Relaxed structures: P-6m2 ZrTe(10-11) on P63mc AlN(10-10)

5 cells of ZrTe(10-11) on 6 of AlN(10-10), with [10-1-2] along [0001]; the film is strained by −1.7% and −2.0% in the plane and +0.9% along its normal. The learned potential PET-MAD placed the film on the substrate, for up to three pairs of terminations. DFT then relaxed up to 6 Å on each side of the interface, with the rest of the substrate held and the rest of the film rigid, and the same atoms of each slab alone.

The interface (84 Al, 84 N, 25 Te and 25 Zr atoms), relaxed in r2SCAN+rVV10:
218
Lattice="0 9.9436 0 -9.3047 -4.9718 0 0 0 43.2" pbc="T T F"
N -6.205 -1.884 6.763
N -6.205 3.088 6.763
N -3.103 3.088 6.763
N -0.002 3.088 6.763
N -3.103 8.06 6.763
N -0.002 8.06 6.763
Al -6.206 -0.134 6.959
Al -3.104 -0.134 6.959
Al -6.206 4.838 6.959
Al -3.104 4.838 6.959
Al -0.003 4.838 6.959
Al -0.003 9.81 6.959
Al -7.755 -2.468 7.529
Al -4.653 -2.468 7.529
Al -7.755 2.504 7.529
Al -4.653 2.504 7.529
Al -1.552 2.504 7.529
Al -1.552 7.476 7.529
N -7.756 0.605 7.592
N -4.655 0.605 7.592
N -1.553 0.605 7.592
N -7.756 5.576 7.592
N -4.655 5.576 7.592
N -1.553 5.576 7.592
N -7.755 -1.907 9.402
N -4.654 -1.907 9.402
Al -7.755 -0.022 9.438
Al -4.654 -0.023 9.438
Al -1.552 -0.022 9.438
N -7.755 3.065 9.402
N -4.654 3.065 9.402
N -1.552 3.065 9.402
Al -7.755 4.949 9.438
Al -4.654 4.949 9.438
Al -1.552 4.949 9.438
N -1.552 8.037 9.402
Al -6.204 -2.482 10.284
N -6.205 0.586 10.288
N -3.103 0.586 10.288
N -0.002 0.586 10.288
Al -6.204 2.49 10.284
Al -3.103 2.49 10.284
Al -0.001 2.49 10.284
N -6.205 5.558 10.288
N -3.103 5.558 10.288
N -0.002 5.558 10.288
Al -3.103 7.461 10.284
Al -0.001 7.461 10.284
N -6.203 -1.906 12.083
Al -6.203 -0.008 12.083
Al -3.102 -0.008 12.083
N -6.203 3.066 12.083
N -3.102 3.066 12.083
N 0 3.066 12.083
Al -6.203 4.963 12.083
Al -3.102 4.963 12.083
Al 0 4.963 12.083
N -3.102 8.038 12.083
N 0 8.038 12.083
Al 0 9.935 12.083
Al -7.754 -2.494 12.978
N -7.754 0.58 12.978
N -4.652 0.58 12.978
N -1.551 0.58 12.978
Al -7.754 2.478 12.978
Al -4.652 2.478 12.978
Al -1.551 2.478 12.978
N -7.754 5.552 12.978
N -4.652 5.552 12.978
N -1.551 5.552 12.978
Al -4.652 7.449 12.978
Al -1.551 7.449 12.978
N -7.754 -1.906 14.769
N -4.652 -1.906 14.769
Al -7.754 -0.008 14.769
Al -4.652 -0.008 14.769
Al -1.551 -0.008 14.769
N -7.754 3.066 14.769
N -4.652 3.066 14.769
N -1.551 3.066 14.769
Al -7.754 4.963 14.769
Al -4.652 4.963 14.769
Al -1.551 4.963 14.769
N -1.551 8.038 14.769
Al -6.203 -2.494 15.664
N -6.203 0.58 15.664
N -3.102 0.58 15.664
N 0 0.58 15.664
Al -6.203 2.477 15.664
Al -3.102 2.478 15.664
Al 0 2.478 15.664
N -6.203 5.552 15.664
N -3.102 5.552 15.664
N 0 5.552 15.664
Al -3.102 7.449 15.664
Al 0 7.449 15.664
N -6.203 -1.906 17.455
Al -6.203 -0.008 17.455
Al -3.102 -0.008 17.455
N -6.203 3.066 17.455
N -3.102 3.066 17.455
N 0 3.066 17.455
Al -6.203 4.963 17.455
Al -3.102 4.963 17.455
Al 0 4.963 17.455
N -3.102 8.038 17.455
N 0 8.038 17.455
Al 0 9.935 17.455
Al -7.754 -2.494 18.35
N -7.754 0.58 18.35
N -4.652 0.58 18.35
N -1.551 0.58 18.35
Al -7.754 2.478 18.35
Al -4.652 2.478 18.35
Al -1.551 2.478 18.35
N -7.754 5.552 18.35
N -4.652 5.552 18.35
N -1.551 5.552 18.35
Al -4.652 7.449 18.35
Al -1.551 7.449 18.35
N -7.753 -1.904 20.141
N -4.653 -1.904 20.142
Al -7.75 -0.005 20.143
Al -4.657 -0.005 20.143
N -7.752 3.068 20.138
N -4.654 3.068 20.138
N -1.553 3.067 20.137
N -1.549 8.038 20.137
Al -1.56 -0.007 20.15
Al -7.757 4.965 20.15
Al -4.649 4.965 20.151
Al -1.542 4.965 20.151
Al -6.203 -2.498 21.022
N -6.204 0.584 21.044
N -0.012 0.581 21.046
Al -9.297 2.477 21.029
Al -6.203 2.485 21.046
Al -3.109 2.477 21.029
Al -0.006 2.473 21.017
N -6.203 5.556 21.043
N -3.09 5.553 21.047
Al -3.095 7.445 21.018
N -9.289 0.578 21.054
N -3.118 0.579 21.052
N -9.295 -1.891 22.811
N -6.203 -1.873 22.831
Al -6.205 0.054 22.849
N -6.203 3.062 22.826
N -3.088 3.067 22.808
Al -6.203 4.936 22.846
N -0.012 8.039 22.806
N -3.11 8.055 22.812
Al -9.246 0.02 22.868
Al -3.163 0.021 22.865
Al -3.064 4.952 22.854
Al -0.037 9.923 22.852
Al -7.757 -2.537 23.627
Al -4.649 7.408 23.627
N -1.589 0.59 23.747
Al -1.548 2.461 23.673
N -7.766 5.561 23.686
N -4.64 5.562 23.687
Al -1.551 7.431 23.67
N -4.687 0.613 23.849
Al -7.762 2.529 23.797
Al -4.643 2.529 23.795
N -1.514 5.562 23.751
N -7.721 0.612 23.853
Zr -6.194 0.148 25.79
Zr -2.386 0.132 25.825
Zr -7.966 5.024 25.825
Zr -4.426 5.025 25.825
Zr -0.696 5.102 25.833
Te -8.08 -1.994 26.227
Te -4.31 -1.993 26.226
Te -2.519 2.944 26.218
Te -0.57 7.916 26.213
Te -6.197 2.881 26.254
Zr -6.195 -2.841 28.337
Zr -0.637 2.135 28.343
Zr -2.454 7.104 28.34
Zr -8.047 2.138 28.381
Zr -4.348 2.139 28.379
Te -6.196 -0.012 28.768
Te -2.474 -0.012 28.785
Te -8.056 4.967 28.794
Te -4.336 4.966 28.794
Te -0.614 4.961 28.787
Zr -8.055 -0.744 30.882
Zr -4.333 -0.744 30.882
Zr -6.194 4.228 30.882
Zr -2.473 4.228 30.882
Zr -0.612 9.2 30.882
Te -6.194 -2.89 31.297
Te -8.055 2.082 31.297
Te -4.333 2.082 31.297
Te -0.612 2.082 31.297
Te -2.472 7.054 31.297
Zr -8.055 -3.61 33.474
Zr -6.194 1.362 33.474
Zr -2.472 1.362 33.474
Zr -4.333 6.334 33.474
Zr -0.611 6.334 33.474
Te -8.055 -0.791 33.784
Te -4.333 -0.791 33.784
Te -6.194 4.181 33.784
Te -2.472 4.181 33.784
Te -0.611 9.153 33.784
Zr -6.195 -1.727 35.731
Zr -8.056 3.245 35.731
Zr -4.334 3.245 35.731
Zr -0.612 3.245 35.731
Zr -2.473 8.217 35.731
Te -8.058 -3.782 36.494
Te -6.197 1.19 36.494
Te -2.475 1.19 36.494
Te -4.336 6.162 36.494
Te -0.615 6.162 36.494

The strained slab of P-6m2 ZrTe(10-11) alone (25 Te and 25 Zr atoms), relaxed in r2SCAN+rVV10:
50
Lattice="0 9.9436 0 -9.3047 -4.9718 0 0 0 24" pbc="T T F"
Te -8.054 -1.633 6.693
Te -4.332 -1.633 6.693
Te -6.193 3.338 6.693
Te -2.471 3.339 6.693
Te -0.61 8.31 6.693
Zr -6.191 0.538 6.945
Zr -2.47 0.538 6.945
Zr -8.052 5.51 6.945
Zr -4.33 5.51 6.945
Zr -0.608 5.51 6.945
Zr -6.19 -2.638 9.002
Zr -8.051 2.334 9.002
Zr -4.329 2.334 9.002
Zr -0.608 2.334 9.002
Zr -2.469 7.306 9.002
Te -6.191 0.168 9.672
Te -2.469 0.168 9.672
Te -8.052 5.14 9.671
Te -4.33 5.14 9.671
Te -0.608 5.14 9.672
Zr -8.05 -0.592 11.704
Zr -4.328 -0.592 11.704
Zr -6.189 4.38 11.704
Zr -2.467 4.38 11.704
Zr -0.606 9.352 11.704
Te -6.189 -2.738 12.119
Te -8.05 2.234 12.119
Te -4.328 2.234 12.119
Te -0.606 2.234 12.119
Te -2.467 7.205 12.119
Zr -8.049 -3.458 14.296
Zr -6.188 1.514 14.296
Zr -2.466 1.514 14.296
Zr -4.327 6.486 14.296
Zr -0.605 6.486 14.296
Te -8.049 -0.639 14.606
Te -4.327 -0.639 14.606
Te -6.188 4.333 14.606
Te -2.466 4.333 14.606
Te -0.606 9.305 14.606
Zr -6.189 -1.575 16.553
Zr -8.05 3.397 16.553
Zr -4.328 3.397 16.553
Zr -0.606 3.397 16.553
Zr -2.467 8.369 16.553
Te -8.053 -3.63 17.316
Te -6.192 1.342 17.316
Te -2.47 1.342 17.316
Te -4.331 6.314 17.316
Te -0.609 6.314 17.316
